Relaxed surfaces of Ag2HgSiSeS3 (Cm)

Miller indices refer to the conventional cell with roughly a = 8.1 Å, b = 8.1 Å, c = 7.1 Å, beta = 124.8°. A slab's termination, or an adsorbate's site, needn't be the most stable one. Unless it was free, the lattice is the bulk crystal's, which may come from another functional.

A (001) slab (6 Ag, 3 Hg, 9 S, 3 Se and 3 Si atoms), relaxed in r2SCAN with the first 12 atoms held:
24
Lattice="5.6339 0 0 -0.1051 5.6329 0 0 0 31.8954" pbc="T T F"
Ag 1.41 1.669 13.032
Ag 3.886 4.193 13.032
S 2.917 0.27 14.541
S 5.313 2.711 14.541
Si 4.189 1.418 15.821
Hg 1.367 4.188 15.915
S 5.421 0.209 17.071
Se 2.945 2.639 17.325
Ag 1.074 1.423 18.864
Ag 4.126 4.532 18.864
S 0 3.133 20.373
S 2.396 5.574 20.373
Ag 1.369 1.421 8.292
S 2.69 5.228 8.648
S -0.04 3.26 8.671
Hg 4.286 1.347 9.969
Si 1.362 4.209 10.002
S 2.579 2.964 11.247
Se 0.119 5.451 11.491
Si 1.276 4.283 21.649
Hg 4.165 1.456 21.816
S 2.682 3.356 22.971
Se 5.437 5.234 23.188
Ag 1.332 1.538 23.506

A (010) slab (6 Ag, 3 Hg, 9 S, 3 Se and 3 Si atoms), relaxed in r2SCAN:
24
Lattice="7.046 0 0 -2.533 6.6558 0 0 0 25.8285" pbc="T T F"
S 2.531 0.854 7.112
Ag 0.31 0.564 7.795
Se 1.233 4.451 8.564
Si 3.402 0.113 8.825
S 5.383 0.943 9.03
Hg -0.911 3.553 9.5
S 2.344 0.614 10.661
Ag 4.419 6.51 10.695
Ag 1.928 3.143 10.791
S 4.446 3.99 11.254
Hg 3.476 0.006 12.914
Se 5.912 1.046 12.914
Si 5.642 3.322 12.914
S 0.633 3.986 12.914
S 4.446 3.99 14.575
Ag 1.928 3.143 15.038
Ag 4.419 6.51 15.134
S 2.344 0.614 15.167
Hg -0.911 3.553 16.329
S 5.383 0.943 16.799
Si 3.402 0.113 17.004
Se 1.233 4.451 17.265
Ag 0.31 0.564 18.034
S 2.531 0.854 18.716

A (001) slab (6 Ag, 3 Hg, 9 S, 3 Se and 3 Si atoms), relaxed in r2SCAN with the first 8 atoms held:
24
Lattice="5.6339 0 0 -0.1051 5.6329 0 0 0 30.3572" pbc="T T F"
Ag 1.41 1.669 13.032
Ag 3.886 4.193 13.032
S 2.917 0.27 14.541
S 5.313 2.711 14.541
Si 4.189 1.418 15.821
Hg 1.367 4.188 15.915
S 5.421 0.209 17.071
Se 2.945 2.639 17.325
Ag 0.841 1.086 7.432
Ag 4.459 4.771 7.432
S 0.091 3.066 8.649
S 2.465 5.485 8.649
Si 1.386 4.169 9.981
Hg 4.319 1.291 10.075
S 2.627 2.952 11.189
Se 0.157 5.376 11.489
Ag 1.127 1.331 18.944
Ag 4.219 4.481 18.944
S 0.03 3.047 20.352
S 2.483 5.546 20.352
Si 1.322 4.232 21.588
Hg 4.136 1.47 22.119
S 2.467 3.108 22.957
Se 0.095 5.436 23.098

A (110) slab (12 Ag, 6 Hg, 18 S, 6 Se and 6 Si atoms), relaxed in r2SCAN with the first 20 atoms held:
48
Lattice="7.046 0 0 -2.533 10.3246 0 0 0 29.6645" pbc="T T F"
Hg 5.843 2.236 12.288
Hg 1.053 7.399 12.288
Se 1.205 2.905 13.082
Se 3.462 8.068 13.082
Ag 2.207 0.426 13.521
Ag 4.464 5.588 13.521
S 4.611 0.933 14.211
S -0.179 6.095 14.211
Si 0.938 4.38 14.83
Si 3.195 9.542 14.83
S 2.942 4.849 15.386
S -1.848 10.011 15.386
Ag 4.464 2.885 15.8
Ag -0.326 8.047 15.8
S -0.179 3.48 16.416
S 2.078 8.642 16.416
Hg 1.053 1.365 17.376
Hg 3.31 6.527 17.376
Se 3.462 2.034 18.17
Se -1.328 7.196 18.17
Se 1.25 9.255 7.718
Se 5.765 4.138 7.799
Hg -0.859 8.105 8.252
S 2.513 1.924 8.827
Ag 0.078 2.255 8.874
Ag 1.961 7.046 8.906
S 4.435 6.979 9.371
Si 3.518 0.303 9.651
Si 5.628 5.142 9.728
S 5.557 0.68 10.183
S 0.593 5.666 10.417
Ag 2.144 3.635 10.581
Ag 4.529 9.155 10.9
S -0.055 9.601 11.242
S 4.526 4.3 11.368
Ag -0.553 4.645 18.662
Ag 2.009 9.872 18.657
S 1.978 5.197 19.207
S 6.976 0.052 19.299
Si 3.216 3.575 19.883
Si -1.607 8.563 20.007
Ag -0.316 2.258 20.461
S 0.543 8.801 20.499
S 5.094 4.068 20.663
Ag 2.707 6.979 20.654
Hg 2.703 0.651 21.289
S 2.017 2.87 21.567
S 4.538 8.014 21.764

A (11-1) slab (12 Ag, 6 Hg, 18 S, 6 Se and 6 Si atoms), relaxed in r2SCAN with the first 20 atoms held:
48
Lattice="7.0419 0 0 -2.6945 10.3954 0 0 0 29.5694" pbc="T T F"
Hg 2.335 3.781 12.256
Hg 4.508 8.979 12.256
S -0.054 2.951 12.977
S 2.12 8.148 12.977
Ag 3.808 0.049 13.247
Ag -1.06 5.247 13.247
Se 3.482 5.011 14.268
Se -1.386 10.209 14.268
Si 0.046 1.69 14.701
Si 2.22 6.888 14.701
S 5.071 1.155 15.168
S 0.202 6.353 15.168
Ag 3.54 2.96 16.038
Ag -1.329 8.158 16.038
S 1.065 2.6 16.338
S 3.238 7.798 16.338
Hg 0.085 4.836 17.313
Hg 2.259 10.034 17.313
S 4.738 4.005 18.033
S -0.13 9.203 18.033
S 4.189 6.977 7.785
S 2.243 1.85 7.885
Hg -0.771 8.036 8.202
Se 5.423 3.925 8.681
Ag 3.579 9.162 8.78
Ag 0.91 3.677 8.863
Se 1.015 9.332 9.26
Si 2.366 0.861 9.649
Si 4.403 5.692 9.581
S 2.367 5.326 10.139
S 0.369 0.274 10.313
Ag 5.882 2.344 10.673
Ag 0.86 7.164 10.973
S -1.609 6.691 11.202
S 3.459 1.628 11.33
Ag 1.833 1.248 18.308
Ag 3.598 6.253 18.305
Se 6.233 0.909 19.213
Se 1.106 6.086 19.37
Si 4.803 2.649 19.717
Si -0.064 8.088 19.851
S 4.815 7.731 20.177
S 2.946 2.013 20.415
Ag 1.169 3.655 20.463
Ag 2.799 9.351 20.685
Hg 5.223 5.607 21.079
S 5.867 3.392 21.479
S 0.69 8.721 21.64
